Relaxed structures from a DFT study of P substituting for Co at the Σ11 (113)[1-10] symmetric tilt grain boundary in fluorite CoSi2

They can include metastable forms and reference structures, such as a clean host or a free molecule. Learned potentials proposed many of the starting structures, and made any amorphous part.

A periodic cell (Co31PSi64), relaxed in r2SCAN:
96
Lattice="10.6311 0 0 0 10.6311 0 0 0 10.6311" pbc="T T T"
Si 1.304 1.332 1.33
Si 9.324 1.333 1.33
Si 1.326 3.989 1.326
Si 3.981 4.01 1.329
Si 6.645 4.011 1.332
Si 9.303 3.986 1.322
Si 1.329 6.643 1.321
Si 3.98 6.622 1.333
Si 6.647 6.619 1.327
Si 9.3 6.645 1.326
Si 1.303 9.299 1.33
Si 9.325 9.3 1.329
Si 3.897 1.418 1.416
Si 6.732 1.418 1.415
Si 3.898 9.213 1.414
Si 6.731 9.214 1.416
Co 2.675 0 2.635
Co 7.953 0.001 2.637
Co 5.313 2.641 2.636
Co 5.314 7.992 2.637
Co 10.629 2.659 2.657
Co 2.655 5.316 2.657
Co 7.973 5.316 2.656
Co 10.629 7.972 2.656
Si 1.329 1.329 3.985
Si 3.983 1.332 4.006
Si 6.643 1.333 4.01
Si 9.301 1.325 3.982
Si 1.327 3.987 3.982
Si 3.987 3.989 3.985
Si 6.642 3.986 3.984
Si 9.299 3.987 3.986
Si 1.326 6.645 3.987
Si 3.989 6.644 3.983
Si 6.639 6.645 3.986
Si 9.302 6.644 3.982
Si 1.33 9.303 3.98
Si 3.979 9.301 4.01
Si 6.647 9.299 4.006
Si 9.3 9.305 3.986
Co 5.314 0 5.313
Co 10.63 0 5.313
Co 2.655 2.66 5.313
Co 7.974 2.659 5.312
Co 5.314 5.316 5.313
Co 10.63 5.316 5.313
Co 2.654 7.973 5.313
Co 7.973 7.971 5.312
Si 1.328 1.326 6.639
Si 3.981 1.333 6.62
Si 6.649 1.331 6.616
Si 9.298 1.328 6.645
Si 1.326 3.987 6.643
Si 3.989 3.986 6.64
Si 6.64 3.988 6.643
Si 9.302 3.986 6.639
Si 1.329 6.644 6.639
Si 3.986 6.646 6.642
Si 6.641 6.643 6.641
Si 9.301 6.645 6.643
Si 1.327 9.306 6.644
Si 3.985 9.298 6.616
Si 6.645 9.299 6.62
Si 9.3 9.303 6.641
Co 2.675 -0.001 7.989
Co 7.953 0 7.99
Co 5.314 2.639 7.989
Co 10.63 2.659 7.97
Co 2.655 5.315 7.969
Co 7.973 5.315 7.969
Co -0.001 7.972 7.969
Co 5.315 7.99 7.99
Si 3.897 1.418 9.209
Si 6.73 1.417 9.212
Si 3.897 9.214 9.211
Si 6.732 9.212 9.21
Si 1.303 1.332 9.297
Si 9.325 1.332 9.295
Si 1.328 3.986 9.3
Si 3.981 4.012 9.299
Si 6.648 4.009 9.293
Si 9.299 3.988 9.304
Si 1.326 6.645 9.303
Si 3.983 6.621 9.294
Si 6.647 6.621 9.297
Si 9.302 6.643 9.3
Si 1.305 9.299 9.296
Si 9.324 9.3 9.296
P 5.314 0 10.629
Co 10.63 0 10.628
Co 2.674 2.639 10.628
Co 7.952 2.64 10.629
Co 5.314 5.316 10.629
Co 10.63 5.316 10.628
Co 2.676 7.991 10.628
Co 7.955 7.992 10.629

A periodic cell (Co59PSi120), relaxed in r2SCAN with the first 26 atoms held:
180
Lattice="9.3966 6.233 0 -5.638 6.233 0 0 0 24.167" pbc="T T T"
Si -1.751 3.025 0.036
Si 1.753 2.995 0.038
Si 3.632 9.229 0.038
Si 0.128 9.258 0.036
Si -3.774 4.719 1.103
Si 3.744 4.719 1.103
Si 0.012 4.784 1.135
Si 1.891 11.017 1.135
Si -1.89 6.442 1.382
Si 5.627 6.442 1.382
Si 0.009 0.153 1.489
Si 1.889 6.386 1.489
Si 1.903 6.186 22.574
Si 3.783 12.419 22.574
Si -1.891 6.326 22.694
Si 5.626 6.326 22.694
Co -0.003 2.228 22.853
Co 1.876 8.461 22.853
Si -3.765 4.527 23.04
Si 3.752 4.527 23.04
Si -0.001 4.692 23.037
Si 1.878 10.925 23.037
Co -3.831 6.83 24.094
Co 3.687 6.83 24.094
Co 0.06 6.886 24.142
Co 7.578 6.886 24.142
Co 1.869 4.043 2.044
Co -1.873 4.109 2.024
Co 5.645 4.107 2.022
Co 3.751 10.278 2.046
Si 1.883 1.767 2.279
Si 0 8.032 2.277
Si 3.765 8.001 2.28
Si 7.518 8.033 2.277
Si -0.013 3.485 3.272
Si 3.767 3.479 3.25
Si 1.871 9.718 3.27
Si 5.65 9.723 3.263
Co -1.875 7.439 3.437
Co 5.646 7.445 3.448
Co -0.001 1.214 3.474
Co 1.879 7.446 3.471
Si -1.877 5.202 4.037
Si 1.872 5.195 4.027
Si 5.646 5.204 4.032
Si 3.77 11.428 4.031
Si -3.75 6.881 4.707
Si -0.005 6.89 4.722
Si 3.766 6.88 4.704
Si 7.517 6.894 4.732
Co -3.746 4.632 5.236
Co -0.008 4.634 5.232
Co 3.758 4.624 5.206
Co 1.89 10.868 5.226
Si 0.003 2.332 5.537
Si -1.873 8.555 5.521
Si 1.874 8.566 5.531
Si 5.652 8.565 5.527
Si 1.876 4.044 6.379
Si -1.876 4.068 6.431
Si 5.64 4.052 6.377
Si 3.771 10.298 6.403
Co 1.889 1.747 6.706
Co -0.004 7.997 6.735
Co 3.756 7.996 6.704
Co 7.529 8.007 6.752
Si -3.742 5.742 7.226
Si -0.013 5.748 7.207
Si 7.551 5.75 7.191
Si 3.741 5.754 7.16
Si 0.016 1.203 7.939
Si -1.881 7.423 7.937
Si 1.878 7.433 7.926
Si 5.635 7.453 7.889
Co 1.845 5.172 8.423
Co 5.64 5.186 8.41
Co -1.871 5.189 8.505
Co 3.798 11.424 8.48
Si -1.87 2.91 8.729
Si 1.875 2.853 8.651
Si 0.006 9.121 8.701
Si 3.773 9.109 8.653
Si 3.778 4.525 9.408
Si 1.873 10.855 9.524
Si -3.675 4.63 9.694
Si -0.042 4.627 9.66
Co 0.04 2.355 9.996
Co -1.891 8.515 9.982
Co 5.614 8.547 9.996
Co 1.902 8.611 9.965
Si 5.699 6.307 10.287
Si 1.883 6.314 10.402
Si 0.009 0.067 10.472
Si -1.833 6.158 10.61
Co 1.965 4.053 10.716
Co 3.766 10.21 10.762
Si 0.022 7.929 10.932
Si 1.898 1.566 10.95
Si 3.744 7.809 10.971
Si 7.543 7.976 10.955
P 5.511 4.943 12.027
Co 0.182 5.685 12.042
Co 7.71 5.689 11.96
Si 0.218 3.281 12.116
Si 3.725 3.278 12.088
Co -3.775 5.594 12.057
Si 5.561 9.505 12.117
Si 1.893 9.561 12.113
Si 1.87 1.482 13.21
Si 3.698 7.661 13.225
Si 0.013 7.795 13.183
Si 7.529 7.767 13.19
Si -1.841 6.068 13.475
Si 3.764 12.341 13.58
Si 1.88 6.15 13.698
Si 5.639 6.178 13.84
Co 0.003 2.217 14.134
Co -1.886 8.435 14.112
Co 5.609 8.398 14.122
Co 1.866 8.507 14.149
Si -3.757 4.477 14.377
Si -0.009 4.487 14.399
Si 1.917 10.718 14.537
Si 3.715 4.405 14.659
Si -1.889 2.784 15.363
Si 1.863 2.759 15.4
Si -0.013 8.996 15.406
Si 3.764 9.022 15.38
Co -1.891 5.06 15.543
Co 3.792 11.303 15.609
Co 1.832 5.043 15.659
Co 5.635 5.039 15.679
Si -1.889 7.3 16.134
Si 1.862 7.314 16.148
Si 0.006 1.082 16.15
Si 5.628 7.322 16.207
Si -3.741 5.61 16.857
Si -0.042 5.617 16.853
Si 3.74 5.619 16.928
Si 7.537 5.625 16.884
Co 7.52 7.879 17.348
Co 1.886 1.626 17.365
Co -0.018 7.856 17.361
Co 3.743 7.876 17.361
Si -1.888 3.943 17.643
Si 1.871 3.915 17.696
Si 5.629 3.914 17.714
Si 3.768 10.17 17.668
Si 0.001 2.2 18.532
Si 1.866 8.433 18.537
Si 5.636 8.435 18.545
Si -1.883 8.422 18.557
Co -0.014 4.506 18.84
Co -3.751 4.495 18.868
Co 3.749 4.485 18.9
Co 1.886 10.738 18.852
Si 7.524 6.754 19.343
Si 0.001 6.749 19.353
Si 3.746 6.749 19.353
Si -3.767 6.75 19.351
Si -1.878 5.062 20.061
Si 1.862 5.06 20.061
Si 5.644 5.064 20.065
Si 3.76 11.293 20.057
Co -0.002 1.072 20.599
Co -1.88 7.292 20.61
Co 1.876 7.304 20.601
Co 5.639 7.298 20.595
Si -0.011 3.385 20.775
Si 1.875 9.618 20.781
Si 5.644 9.586 20.837
Si 3.761 3.341 20.85
Si 1.949 1.625 21.777
Si -0.081 7.881 21.793
Si 3.83 7.859 21.774
Si 7.436 7.88 21.793
Co 1.848 3.908 22.091
Co -1.855 3.959 22.103
Co 5.662 3.961 22.105
Co 3.732 10.141 22.09

A periodic cell (Co59PSi120), relaxed in r2SCAN with the first 26 atoms held:
180
Lattice="9.3966 6.233 0 -5.638 6.233 0 0 0 24.167" pbc="T T T"
Si -1.751 3.025 0.036
Si 1.753 2.995 0.038
Si 3.632 9.229 0.038
Si 0.128 9.258 0.036
Si -3.774 4.719 1.103
Si 3.744 4.719 1.103
Si 0.012 4.784 1.135
Si 1.891 11.017 1.135
Si -1.89 6.442 1.382
Si 5.627 6.442 1.382
Si 0.009 0.153 1.489
Si 1.889 6.386 1.489
Si 1.903 6.186 22.574
Si 3.783 12.419 22.574
Si -1.891 6.326 22.694
Si 5.626 6.326 22.694
Co -0.003 2.228 22.853
Co 1.876 8.461 22.853
Si -3.765 4.527 23.04
Si 3.752 4.527 23.04
Si -0.001 4.692 23.037
Si 1.878 10.925 23.037
Co -3.831 6.83 24.094
Co 3.687 6.83 24.094
Co 0.06 6.886 24.142
Co 7.578 6.886 24.142
Co 1.868 4.044 2.047
Co -1.872 4.109 2.023
Co 5.644 4.106 2.02
Co 3.751 10.277 2.045
Si 1.882 1.767 2.279
Si -0.001 8.031 2.277
Si 3.762 8 2.28
Si 7.517 8.032 2.278
Si -0.014 3.489 3.279
Si 3.766 3.479 3.252
Si 1.868 9.711 3.264
Si 5.65 9.72 3.257
Co -1.876 7.439 3.438
Co 5.643 7.443 3.446
Co -0.001 1.215 3.477
Co 1.877 7.442 3.47
Si -1.874 5.201 4.037
Si 1.869 5.193 4.032
Si 5.638 5.202 4.03
Si 3.765 11.427 4.028
Si -3.751 6.88 4.707
Si -0.007 6.889 4.723
Si 3.764 6.874 4.704
Si 7.514 6.892 4.729
Co -3.747 4.628 5.226
Co -0.008 4.637 5.246
Co 3.753 4.622 5.212
Co 1.88 10.861 5.213
Si 0 2.333 5.541
Si -1.875 8.553 5.521
Si 1.872 8.559 5.53
Si 5.647 8.562 5.523
Si 5.634 4.043 6.377
Si -1.881 4.07 6.434
Si 1.875 4.053 6.398
Si 3.766 10.279 6.378
Co 1.888 1.752 6.706
Co -0.008 7.99 6.737
Co 3.757 7.98 6.704
Co 7.522 8.011 6.75
Si -3.743 5.748 7.204
Si -0.009 5.74 7.235
Si 3.737 5.736 7.184
Si 7.545 5.754 7.159
Si 0.014 1.202 7.935
Si -1.886 7.424 7.941
Si 1.877 7.417 7.92
Si 5.637 7.448 7.889
Co 5.639 5.173 8.414
Co 3.799 11.405 8.423
Co -1.891 5.195 8.509
Co 1.862 5.171 8.465
Si 3.786 9.09 8.646
Si -1.882 2.916 8.735
Si 1.886 2.857 8.654
Si -0.018 9.103 8.71
Si 1.878 10.756 9.385
Si 3.787 4.567 9.531
Si -3.71 4.622 9.678
Si -0.07 4.644 9.672
Co 0.038 2.38 9.972
Co -1.908 8.515 10.001
Co 1.908 8.548 9.959
Co 5.622 8.55 10.021
Si 5.706 6.314 10.261
Si 9.313 6.299 10.419
Si 1.867 6.276 10.475
Si -1.899 6.161 10.614
Co 3.692 10.257 10.711
Co 1.892 4.01 10.751
Si 1.854 1.554 10.941
Si 0.008 7.918 10.933
Si 3.751 7.769 10.953
Si 7.559 7.937 10.953
P 5.788 4.984 12.018
Co 0.034 5.673 12.009
Si 3.647 3.21 12.119
Si 0.122 3.296 12.12
Co 3.563 5.533 12.138
Co -3.973 5.656 12.09
Si 1.871 9.54 12.082
Si 5.388 9.529 12.121
Si 1.849 1.512 13.22
Si 3.73 7.705 13.213
Si 7.564 7.727 13.197
Si 0.015 7.789 13.182
Si -1.904 6.068 13.467
Si 1.839 6.125 13.619
Si 3.71 12.388 13.696
Si 5.594 6.184 13.838
Co -1.886 8.386 14.118
Co 5.641 8.416 14.109
Co 1.887 8.484 14.139
Co 0.015 2.276 14.159
Si -3.764 4.483 14.395
Si -0.02 4.532 14.385
Si 3.711 4.444 14.486
Si 1.91 10.663 14.662
Si -1.892 2.796 15.361
Si 1.894 2.783 15.399
Si -0.027 8.995 15.392
Si 3.783 9.011 15.399
Co -1.895 5.071 15.548
Co 1.85 5.064 15.62
Co 5.623 5.038 15.676
Co 3.802 11.287 15.661
Si 0.014 1.09 16.149
Si 1.873 7.316 16.148
Si -1.88 7.304 16.152
Si 5.64 7.322 16.2
Si -0.026 5.619 16.838
Si -3.73 5.62 16.882
Si 3.735 5.606 16.898
Si 7.525 5.632 16.906
Co 7.523 7.883 17.349
Co 1.891 1.639 17.364
Co -0.006 7.862 17.361
Co 3.754 7.866 17.363
Si -1.885 3.948 17.644
Si 1.876 3.934 17.676
Si 5.628 3.916 17.71
Si 3.77 10.157 17.695
Si 0.004 2.206 18.532
Si 1.875 8.43 18.54
Si 5.642 8.434 18.549
Si -1.877 8.43 18.553
Co -0.01 4.512 18.832
Co -3.748 4.494 18.879
Co 3.748 4.489 18.895
Co 1.884 10.737 18.861
Si 7.526 6.756 19.347
Si 3.75 6.747 19.351
Si -3.763 6.752 19.351
Si 0.006 6.753 19.351
Si -1.872 5.063 20.062
Si 1.864 5.061 20.058
Si 5.641 5.065 20.066
Si 3.761 11.296 20.061
Co 0.002 1.075 20.597
Co -1.877 7.294 20.606
Co 1.878 7.303 20.604
Co 5.642 7.298 20.599
Si 3.761 3.344 20.848
Si -0.01 3.391 20.772
Si 1.873 9.615 20.784
Si 5.647 9.584 20.842
Si 1.952 1.626 21.776
Si -0.08 7.88 21.794
Si 3.831 7.859 21.774
Si 7.438 7.881 21.793
Co 1.848 3.909 22.089
Co -1.854 3.96 22.104
Co 5.661 3.961 22.106
Co 3.731 10.141 22.09

A periodic cell (Co59PSi120), relaxed in r2SCAN with the first 26 atoms held:
180
Lattice="9.3966 6.233 0 -5.638 6.233 0 0 0 24.167" pbc="T T T"
Si -1.751 3.025 0.036
Si 1.753 2.995 0.038
Si 3.632 9.229 0.038
Si 0.128 9.258 0.036
Si -3.774 4.719 1.103
Si 3.744 4.719 1.103
Si 0.012 4.784 1.135
Si 1.891 11.017 1.135
Si -1.89 6.442 1.382
Si 5.627 6.442 1.382
Si 0.009 0.153 1.489
Si 1.889 6.386 1.489
Si 1.903 6.186 22.574
Si 3.783 12.419 22.574
Si -1.891 6.326 22.694
Si 5.626 6.326 22.694
Co -0.003 2.228 22.853
Co 1.876 8.461 22.853
Si -3.765 4.527 23.04
Si 3.752 4.527 23.04
Si -0.001 4.692 23.037
Si 1.878 10.925 23.037
Co -3.831 6.83 24.094
Co 3.687 6.83 24.094
Co 0.06 6.886 24.142
Co 7.578 6.886 24.142
Co -1.872 4.107 2.031
Co 5.643 4.108 2.031
Co 1.871 4.042 2.05
Co 3.749 10.278 2.053
Si 1.883 1.763 2.292
Si 0 8.029 2.283
Si 3.765 8.001 2.288
Si 7.517 8.028 2.286
Si -0.013 3.479 3.283
Si 3.77 3.48 3.268
Si 1.868 9.722 3.283
Si 5.645 9.715 3.272
Co -0.003 1.203 3.481
Co -1.871 7.431 3.453
Co 1.88 7.44 3.485
Co 5.642 7.434 3.451
Si 1.882 5.191 4.023
Si 5.641 5.191 4.05
Si -1.877 5.187 4.053
Si 3.759 11.415 4.051
Si -3.752 6.856 4.717
Si 0 6.873 4.724
Si 3.77 6.872 4.709
Si 7.507 6.873 4.737
Co -3.753 4.61 5.257
Co 0.005 4.612 5.272
Co 3.759 4.611 5.263
Co 1.875 10.855 5.266
Si -0.023 2.289 5.54
Si -1.853 8.524 5.532
Si 5.641 8.54 5.544
Si 1.888 8.56 5.531
Si 1.883 3.944 6.296
Si -1.89 4.025 6.442
Si 5.649 4.027 6.44
Si 3.761 10.272 6.43
Co 1.883 1.73 6.728
Co 3.758 7.954 6.741
Co 0.014 7.97 6.768
Co 7.513 7.972 6.767
Si -0.079 5.74 7.2
Si 3.866 5.744 7.197
Si -3.752 5.702 7.254
Si 7.51 5.707 7.265
Si -0.025 1.145 7.942
Si 1.894 7.544 7.922
Si -1.865 7.399 7.955
Si 5.649 7.415 7.978
P 1.9 5.193 8.398
Co -1.837 5.175 8.542
Co 3.761 11.39 8.511
Co 5.606 5.156 8.552
Si 1.877 2.621 8.687
Si -1.887 2.87 8.731
Si -0.005 9.093 8.747
Si 3.794 9.081 8.691
Si -3.694 4.601 9.683
Si 1.824 10.801 9.67
Co 0.026 2.315 10.002
Si -0.296 4.542 9.96
Si 4.077 4.508 9.985
Co 1.903 8.448 10.009
Co -1.914 8.488 10.026
Co 5.639 8.52 10.021
Co 1.893 4.174 10.331
Si -0.019 0.036 10.503
Si 5.715 6.189 10.639
Si -1.943 6.18 10.661
Co 3.751 10.219 10.773
Si 1.871 6.318 10.89
Si 1.852 1.601 11.007
Si 3.804 7.797 10.978
Si -0.02 7.909 10.973
Si 7.535 7.926 10.971
Co 7.596 5.666 12.024
Si 0.044 3.226 12.132
Si 3.669 3.196 12.134
Co -3.849 5.642 12.064
Co -0.014 5.632 12.069
Co 3.745 5.561 12.091
Si 2.013 9.495 12.132
Si 5.516 9.488 12.131
Si 1.853 1.512 13.249
Si 3.759 7.722 13.238
Si -0.009 7.803 13.211
Si 7.537 7.787 13.207
Si -1.902 6.076 13.521
Si 5.668 6.066 13.517
Si 1.866 6.122 13.617
Si 3.742 12.356 13.599
Co -1.897 8.403 14.144
Co 1.886 8.439 14.141
Co 5.638 8.4 14.127
Co 0.002 2.232 14.165
Si -3.764 4.471 14.392
Si -0.004 4.508 14.396
Si 3.751 4.473 14.4
Si 1.879 10.721 14.397
Si -1.895 2.783 15.382
Si 1.882 2.787 15.4
Si -0.006 9.013 15.38
Si 3.768 9.011 15.387
Co -1.893 5.062 15.56
Co 1.878 5.06 15.593
Co 5.635 5.055 15.559
Co 3.76 11.289 15.584
Si 5.635 7.299 16.149
Si 0 1.073 16.155
Si -1.885 7.299 16.16
Si 1.88 7.311 16.155
Si -0.01 5.619 16.827
Si 3.764 5.609 16.848
Si 7.512 5.615 16.826
Si -3.759 5.608 16.853
Co -0.003 7.869 17.348
Co 7.514 7.866 17.348
Co 1.879 1.632 17.359
Co 3.761 7.866 17.355
Si -1.888 3.939 17.648
Si 5.631 3.94 17.649
Si 1.882 3.936 17.658
Si 3.762 10.168 17.653
Si -0.004 2.204 18.528
Si -1.878 8.431 18.541
Si 1.878 8.436 18.526
Si 5.64 8.429 18.539
Co -0.003 4.512 18.823
Co 1.878 10.744 18.822
Co -3.757 4.493 18.864
Co 3.759 4.495 18.863
Si -3.767 6.75 19.345
Si 0.006 6.754 19.34
Si 3.752 6.75 19.342
Si 7.523 6.753 19.341
Si 1.873 5.063 20.046
Si 3.753 11.295 20.046
Si -1.874 5.062 20.052
Si 5.644 5.063 20.05
Co -0.001 1.075 20.596
Co -1.877 7.297 20.597
Co 1.879 7.308 20.596
Co 5.64 7.296 20.598
Si -0.008 3.391 20.766
Si 3.764 3.353 20.831
Si 1.873 9.625 20.766
Si 5.643 9.586 20.831
Si 1.951 1.625 21.772
Si -0.08 7.881 21.788
Si 3.83 7.86 21.77
Si 7.437 7.88 21.79
Co 1.849 3.91 22.084
Co -1.854 3.961 22.099
Co 5.662 3.961 22.098
Co 3.729 10.143 22.085

A periodic cell (Co59PSi120), relaxed in r2SCAN with the first 26 atoms held:
180
Lattice="9.3966 6.233 0 -5.638 6.233 0 0 0 24.167" pbc="T T T"
Si -1.751 3.025 0.036
Si 1.753 2.995 0.038
Si 3.632 9.229 0.038
Si 0.128 9.258 0.036
Si -3.774 4.719 1.103
Si 3.744 4.719 1.103
Si 0.012 4.784 1.135
Si 1.891 11.017 1.135
Si -1.89 6.442 1.382
Si 5.627 6.442 1.382
Si 0.009 0.153 1.489
Si 1.889 6.386 1.489
Si 1.903 6.186 22.574
Si 3.783 12.419 22.574
Si -1.891 6.326 22.694
Si 5.626 6.326 22.694
Co -0.003 2.228 22.853
Co 1.876 8.461 22.853
Si -3.765 4.527 23.04
Si 3.752 4.527 23.04
Si -0.001 4.692 23.037
Si 1.878 10.925 23.037
Co -3.831 6.83 24.094
Co 3.687 6.83 24.094
Co 0.06 6.886 24.142
Co 7.578 6.886 24.142
Co -1.873 4.108 2.027
Co 5.644 4.108 2.028
Co 1.87 4.044 2.051
Co 3.749 10.277 2.051
Si 1.881 1.764 2.286
Si -0.001 8.031 2.283
Si 3.76 7.999 2.285
Si 7.514 8.03 2.282
Si -0.014 3.485 3.282
Si 3.768 3.486 3.269
Si 1.866 9.72 3.285
Si 5.646 9.719 3.269
Co -1.875 7.439 3.447
Co 5.64 7.439 3.449
Co -0.006 1.21 3.478
Co 1.876 7.444 3.48
Si -1.881 5.196 4.047
Si 1.875 5.19 4.043
Si 5.638 5.196 4.049
Si 3.754 11.422 4.044
Si -3.755 6.872 4.71
Si -0.007 6.885 4.737
Si 3.763 6.875 4.718
Si 7.508 6.884 4.735
Co -3.76 4.623 5.243
Co 3.759 4.624 5.244
Co -0.007 4.628 5.25
Co 1.873 10.862 5.255
Si -0.011 2.323 5.545
Si 5.639 8.55 5.54
Si -1.876 8.55 5.538
Si 1.874 8.557 5.549
Si 1.876 4.047 6.413
Si -1.887 4.05 6.43
Si 5.632 4.057 6.436
Si 3.756 10.279 6.421
Co 1.876 1.736 6.709
Co 3.758 7.973 6.722
Co -0.004 7.992 6.756
Co 7.508 7.985 6.755
Si -3.771 5.726 7.237
Si 0.002 5.735 7.231
Si 3.751 5.73 7.235
Si 7.518 5.729 7.244
Si 0 1.174 7.925
Si -1.89 7.409 7.931
Si 1.881 7.419 7.938
Si 5.628 7.415 7.951
Co -1.888 5.173 8.496
Co 1.873 5.171 8.482
Co 5.633 5.177 8.509
Co 3.752 11.392 8.496
Si 1.883 2.85 8.651
Si -1.897 2.881 8.725
Si -0.004 9.117 8.729
Si 3.763 9.081 8.672
Si -0.068 4.591 9.623
Si -3.69 4.585 9.683
Si 3.823 4.58 9.658
Si 1.808 10.831 9.667
Co 0.022 2.314 9.962
Co -1.904 8.491 9.986
Co 1.904 8.55 10.002
Co 5.61 8.504 10.014
Si -0.035 0.043 10.466
Si 1.847 6.283 10.461
Si -1.869 6.135 10.586
Si 5.651 6.14 10.602
Co 1.873 4.019 10.74
Co 3.756 10.241 10.771
Si 1.872 1.524 10.9
Si -0.002 7.937 10.95
Si 7.526 7.935 10.944
Si 3.757 7.765 10.952
Co 7.601 5.643 12.038
Si 0.122 3.21 12.059
Si 3.602 3.187 12.06
Co -3.835 5.601 12.052
Co 0.032 5.623 12.078
Co 3.712 5.562 12.115
Si 2.016 9.471 12.123
Si 5.509 9.465 12.111
Si 1.844 1.478 13.16
Si 3.775 7.706 13.215
Si -0.021 7.774 13.18
Si 7.554 7.775 13.174
Si -1.933 6.074 13.449
Si 1.863 6.111 13.407
Si 5.703 6.069 13.458
Si 3.751 12.333 13.581
Co 0.028 2.244 14.134
Co -1.922 8.411 14.107
Co 1.883 8.358 14.144
Co 5.65 8.38 14.108
Si 3.924 4.433 14.196
Si -0.163 4.475 14.194
Si -3.757 4.452 14.378
Si 1.882 10.679 14.389
Si 1.876 2.674 15.363
Si -1.887 2.758 15.365
Si -0.021 8.993 15.354
Si 3.794 9.003 15.362
Co 5.606 5.037 15.535
Co -1.854 5.055 15.529
P 1.892 5.068 15.555
Co 3.76 11.267 15.566
Si -0.014 1.043 16.128
Si -1.885 7.295 16.124
Si 5.661 7.299 16.124
Si 1.893 7.456 16.197
Si -3.753 5.594 16.829
Si 7.51 5.597 16.809
Si -0.107 5.634 16.87
Si 3.879 5.636 16.904
Co 1.882 1.635 17.333
Co 0.013 7.838 17.326
Co 3.761 7.838 17.34
Co 7.521 7.852 17.332
Si -1.9 3.908 17.64
Si 5.658 3.904 17.647
Si 3.766 10.152 17.647
Si 1.891 3.797 17.837
Si -0.022 2.162 18.535
Si -1.853 8.393 18.543
Si 5.645 8.421 18.534
Si 1.889 8.443 18.554
Co -3.755 4.485 18.847
Co 0.017 4.499 18.785
Co 3.755 4.481 18.83
Co 1.881 10.738 18.817
Si -3.765 6.735 19.335
Si 7.522 6.743 19.341
Si 0.013 6.746 19.355
Si 3.759 6.75 19.36
Si -1.869 5.056 20.041
Si 5.648 5.062 20.049
Si 3.758 11.292 20.043
Si 1.878 5.07 20.078
Co 0.003 1.072 20.594
Co -1.873 7.29 20.591
Co 1.882 7.306 20.592
Co 5.64 7.294 20.596
Si 3.768 3.345 20.831
Si -0.007 3.386 20.761
Si 1.876 9.629 20.773
Si 5.641 9.584 20.828
Si 1.951 1.619 21.769
Si -0.079 7.878 21.791
Si 3.834 7.861 21.774
Si 7.44 7.878 21.785
Co 1.85 3.907 22.08
Co -1.852 3.963 22.088
Co 5.659 3.964 22.091
Co 3.73 10.143 22.084
